Relaxed surfaces of Ca8Ta16O31 (Pm)

Miller indices refer to the conventional cell with roughly a = 10.0 Å, b = 5.8 Å, c = 12.0 Å, beta = 90.0°. A slab's termination, or an adsorbate's site, needn't be the most stable one. Unless it was free, the lattice is the bulk crystal's, which may come from another functional.

A (001) slab (8 Ca, 31 O and 16 Ta atoms), relaxed in r2SCAN with the first 20 atoms held:
55
Lattice="5.8118 0 0 0 10.0639 0 0 0 26.874" pbc="T T F"
O 2.906 2.581 11.728
O 2.906 7.622 11.724
O 1.487 0.032 11.79
O 4.324 0.032 11.79
O 0 2.55 11.765
O 1.475 5.07 11.799
O 4.337 5.07 11.799
O 0 7.591 11.782
Ca 0 0.961 13.384
Ca 0 6.005 13.387
Ca 2.906 4.06 13.486
Ca 2.906 9.094 13.484
O 0 2.442 15.146
O 2.906 2.473 15.109
O 1.427 4.991 15.083
O 4.385 4.991 15.083
O 2.906 7.508 15.112
O 1.427 10.021 15.085
O 4.385 10.021 15.085
O 0 7.477 15.153
Ca 2.906 5.903 7.714
Ca 2.906 0.867 7.753
O 1.443 0.046 9.141
O 4.369 0.046 9.141
O 2.906 2.553 9.131
O 1.459 5.108 9.15
O 4.353 5.108 9.15
O 2.906 7.563 9.135
O 0 2.554 9.211
Ta 0 4.233 10.439
Ta 2.906 4.234 10.432
Ta 0 9.26 10.444
Ta 2.906 9.257 10.416
Ta 1.442 1.739 10.462
Ta 4.369 1.739 10.462
Ta 1.443 6.765 10.464
Ta 4.369 6.765 10.464
Ta 0 0.793 16.447
Ta 2.906 0.803 16.437
Ta 1.463 3.289 16.411
Ta 4.349 3.289 16.411
Ta 0 5.825 16.446
Ta 2.906 5.835 16.436
Ta 1.463 8.321 16.415
Ta 4.348 8.321 16.415
O 0 2.476 17.739
O 2.906 2.476 17.66
O 1.448 4.968 17.728
O 4.364 4.968 17.728
O 0 7.507 17.743
O 2.906 7.507 17.663
O 1.448 10.001 17.73
O 4.364 10.001 17.73
Ca 0 4.143 19.134
Ca 0 9.176 19.136

A (001) slab (8 Ca, 31 O and 16 Ta atoms), relaxed in r2SCAN with the first 19 atoms held:
55
Lattice="5.8118 0 0 0 10.0639 0 0 0 26.8682" pbc="T T F"
O 2.906 2.446 11.729
O 2.906 7.475 11.733
O 0 2.476 11.769
O 1.479 4.989 11.794
O 4.332 4.989 11.794
O 0 7.504 11.78
O 1.478 10.022 11.801
O 4.334 10.022 11.801
Ca 0 4.07 13.39
Ca 0 9.093 13.388
Ca 2.906 0.975 13.491
Ca 2.906 5.989 13.481
O 1.416 0.041 15.072
O 4.395 0.041 15.072
O 0 2.595 15.144
O 2.906 2.564 15.104
O 1.427 5.081 15.082
O 4.385 5.081 15.082
O 2.906 7.579 15.098
Ca 2.906 4.142 7.744
Ca 2.906 9.177 7.747
O 2.906 2.474 9.139
O 1.458 4.969 9.15
O 4.354 4.969 9.15
O 2.906 7.509 9.141
O 0 2.474 9.219
O 0 7.509 9.223
O 1.458 9.999 9.155
O 4.354 9.999 9.155
Ta 0 0.803 10.446
Ta 2.906 0.793 10.436
Ta 0 5.835 10.444
Ta 2.906 5.825 10.432
Ta 1.442 3.289 10.466
Ta 4.369 3.289 10.466
Ta 1.443 8.321 10.472
Ta 4.369 8.321 10.472
Ta 1.462 1.744 16.405
Ta 4.35 1.744 16.405
Ta 0 4.249 16.443
Ta 2.906 4.232 16.437
Ta 1.459 6.778 16.404
Ta 4.353 6.778 16.404
Ta 0 9.261 16.442
Ta 2.906 9.256 16.412
O 1.455 0.058 17.716
O 4.357 0.058 17.716
O 0 2.554 17.735
O 2.906 2.555 17.652
O 1.444 5.101 17.73
O 4.368 5.101 17.73
O 2.906 7.595 17.651
O 0 7.601 17.755
Ca 0 0.877 19.119
Ca 0 5.938 19.131
